Relaxed surfaces of Mg2Cd2Te3Se (C2)

Miller indices refer to the conventional cell with roughly a = 14.3 Å, b = 6.4 Å, c = 6.4 Å, beta = 116.7°. A slab's termination, or an adsorbate's site, needn't be the most stable one. Unless it was free, the lattice is the bulk crystal's, which may come from another functional.

A (100) slab (4 Cd, 4 Mg, 2 Se and 6 Te atoms), relaxed in r2SCAN+rVV10 with the first 6 atoms held:
16
Lattice="6.3539 0 0 0 6.3587 0 0 0 27.0543" pbc="T T F"
Te 0.07 1.496 11.877
Te 3.13 4.676 11.871
Cd 4.834 6.202 13.503
Mg 1.503 3.183 13.551
Te 3.191 1.547 15.054
Se 0.014 4.645 15.054
Te 0.19 4.586 8.575
Se 3.148 1.492 8.775
Mg 4.811 6.286 9.635
Cd 4.745 3.087 10.106
Mg 1.66 6.341 10.131
Mg 4.879 3.176 16.582
Cd 1.554 6.198 16.628
Te 6.084 1.271 18.29
Te 3.49 4.92 18.303
Cd 1.709 2.994 18.393

A (100) slab (4 Cd, 4 Mg, 2 Se and 6 Te atoms), relaxed in r2SCAN+rVV10:
16
Lattice="6.3539 0 0 0 6.3587 0 0 0 27.1085" pbc="T T F"
Te 3.089 4.637 6.883
Mg 1.773 3.539 8.888
Cd 4.37 5.771 8.915
Te 3.169 1.573 10.333
Se 6.349 4.677 10.376
Mg 4.91 3.143 11.871
Cd 1.504 6.283 11.932
Te 3.248 4.693 13.487
Te 6.297 1.514 13.622
Cd 1.687 3.104 15.177
Mg 4.635 6.322 15.237
Se 3.196 1.497 16.733
Te 0.021 4.753 16.775
Mg 1.418 0.359 18.22
Cd 5.175 2.592 18.193
Te 0.101 1.458 20.225

A (11-1) slab (10 Cd, 10 Mg, 5 Se and 15 Te atoms), relaxed in r2SCAN+rVV10 with the first 16 atoms held:
40
Lattice="7.7869 0 0 -2.6022 7.3433 0 0 0 34.7255" pbc="T T F"
Mg -0.534 1.843 13.83
Te 4.608 1.01 13.926
Te -0.629 4.61 14.009
Cd 2.022 5.546 14.052
Te 0.674 0.946 16.179
Cd 3.306 1.984 16.221
Se 3.3 4.664 16.236
Mg 5.731 5.502 16.216
Mg 2.062 5.516 18.324
Te -0.583 4.683 18.421
Te 4.569 0.94 18.504
Cd -0.567 1.876 18.546
Se 0.711 0.994 20.731
Mg 3.143 1.832 20.711
Te 3.27 4.619 20.674
Cd -1.884 5.657 20.715
Te 0.53 1.053 6.971
Se 3.189 4.749 7.167
Cd 2.902 2.24 7.739
Mg 5.415 5.767 7.684
Mg 2.034 5.534 9.283
Te -0.593 4.662 9.435
Te 4.569 0.949 9.533
Cd -0.527 1.83 9.455
Se 0.692 0.998 11.716
Mg 3.13 1.838 11.745
Te 3.24 4.634 11.664
Cd -1.9 5.653 11.74
Mg -0.567 1.872 22.77
Te 4.575 1.032 22.961
Te -0.667 4.64 23.046
Cd 2.005 5.556 23.005
Te 0.69 0.943 25.063
Se 3.285 4.665 25.199
Cd 3.324 1.966 25.36
Mg 5.73 5.512 25.351
Mg 1.656 5.781 26.793
Cd 6.788 2.17 26.874
Te 4.448 1.003 27.727
Te -0.728 4.783 27.659

A (101) slab (16 Cd, 16 Mg, 8 Se and 24 Te atoms), relaxed in r2SCAN+rVV10 with the first 20 atoms held:
64
Lattice="6.3587 0 0 0 17.9753 0 0 0 30.2534" pbc="T T F"
Cd 3.336 11.236 11.821
Te 1.683 13.51 11.797
Cd 0.157 17.951 13.936
Te 4.812 2.234 14.002
Te 4.862 6.767 14.046
Mg 6.355 9.106 14.011
Se 4.893 11.222 14.002
Mg 6.355 13.338 13.994
Te 4.862 15.677 13.959
Cd 0.157 4.493 14.069
Mg 3.176 6.594 16.243
Te 1.683 8.933 16.207
Cd 3.336 11.208 16.184
Te 1.683 0.024 16.294
Mg 3.176 2.363 16.259
Se 1.714 4.479 16.251
Te 1.632 13.466 16.251
Cd 3.336 15.725 16.318
Cd 0.157 4.464 18.433
Te 4.862 2.19 18.456
Te 1.498 17.892 6.949
Te 1.497 4.565 7.04
Te 1.516 9 7.029
Se 1.584 13.491 7.198
Mg 2.78 15.618 7.733
Cd 2.759 2.225 7.77
Mg 2.693 11.334 7.793
Cd 2.909 6.78 7.892
Cd 0.194 0 9.422
Mg 6.352 4.627 9.374
Mg 0.04 8.862 9.36
Cd 0.151 13.483 9.407
Te 4.867 11.185 9.459
Te 4.866 2.274 9.57
Se 4.911 6.758 9.572
Te 4.809 15.742 9.568
Se 1.674 0.013 11.71
Te 1.636 4.441 11.661
Cd 3.296 6.716 11.73
Te 1.601 8.99 11.713
Mg 3.169 2.116 11.768
Mg 3.141 15.88 11.803
Te 4.781 6.71 18.54
Cd 0.116 8.985 18.523
Mg 6.348 13.584 18.486
Se 4.853 15.687 18.543
Mg 6.321 17.796 18.45
Te 4.815 11.26 18.593
Se 1.731 8.942 20.681
Te 1.686 13.426 20.684
Te 1.63 17.934 20.686
Cd 3.331 2.217 20.847
Te 1.688 4.515 20.794
Cd 3.373 15.7 20.831
Mg 3.219 6.839 20.893
Mg 3.173 11.073 20.88
Cd 6.088 8.921 22.361
Mg 5.96 0.083 22.52
Mg 5.872 4.366 22.461
Cd 5.938 13.476 22.483
Se 4.764 2.21 23.056
Te 4.695 6.701 23.225
Te 4.677 11.135 23.213
Te 4.677 15.783 23.305

A (210) slab (16 Cd, 16 Mg, 8 Se and 24 Te atoms), relaxed in r2SCAN+rVV10 with the first 21 atoms held:
64
Lattice="6.3539 0 0 0.0092 17.9885 0 0 0 30.3222" pbc="T T F"
Se 0.005 3.287 11.839
Cd 1.539 5.485 11.834
Te 0.07 16.803 11.819
Cd 1.652 10.037 11.889
Mg 4.87 3.317 13.936
Te 3.182 1.097 14.03
Te 3.242 5.561 14.068
Mg 4.675 7.937 14.059
Se 3.186 10.034 14.087
Cd 4.72 12.232 14.083
Te 3.13 14.55 14.063
Cd 4.834 16.784 14.138
Mg 1.697 10.063 16.184
Cd 1.539 0.99 16.331
Te 6.303 3.308 16.312
Te 0.009 7.844 16.278
Te 0.07 12.307 16.316
Mg 1.503 14.683 16.307
Se 0.014 16.781 16.336
Cd 1.652 5.542 16.387
Mg 4.879 16.81 18.433
Te 6.218 3.345 7.052
Te 6.19 12.319 7.062
Te 6.223 16.752 7.075
Se 6.233 7.758 7.295
Mg 1.155 1.063 7.758
Mg 1.115 5.643 7.797
Cd 1.035 9.99 7.909
Cd 1.255 14.52 7.929
Mg 4.834 7.798 9.402
Mg 4.728 12.434 9.421
Cd 4.924 3.279 9.536
Cd 4.79 16.716 9.491
Te 3.161 1.054 9.61
Te 3.206 5.547 9.558
Te 3.255 10.077 9.566
Se 3.22 14.522 9.65
Te 6.335 12.328 11.737
Mg 1.688 14.541 11.726
Mg 1.503 1.191 11.84
Te 6.285 7.806 11.794
Mg 4.632 3.46 18.514
Te 3.223 1.062 18.575
Se 3.143 5.559 18.629
Cd 4.707 7.75 18.561
Te 3.081 10.058 18.603
Cd 4.803 12.286 18.602
Te 3.165 14.6 18.557
Te 0.011 3.349 20.698
Mg 1.694 5.571 20.807
Te 0.063 7.832 20.798
Se 0.012 12.326 20.788
Te 6.323 16.779 20.802
Cd 1.643 1.048 20.944
Mg 1.501 10.223 20.935
Cd 1.626 14.483 20.967
Cd 4.27 3.244 22.507
Cd 4.246 7.815 22.527
Mg 4.476 12.365 22.469
Mg 4.215 16.912 22.55
Se 3.05 1.055 23.162
Te 3.034 10.184 23.239
Te 2.933 5.519 23.285
Te 3.098 14.553 23.34
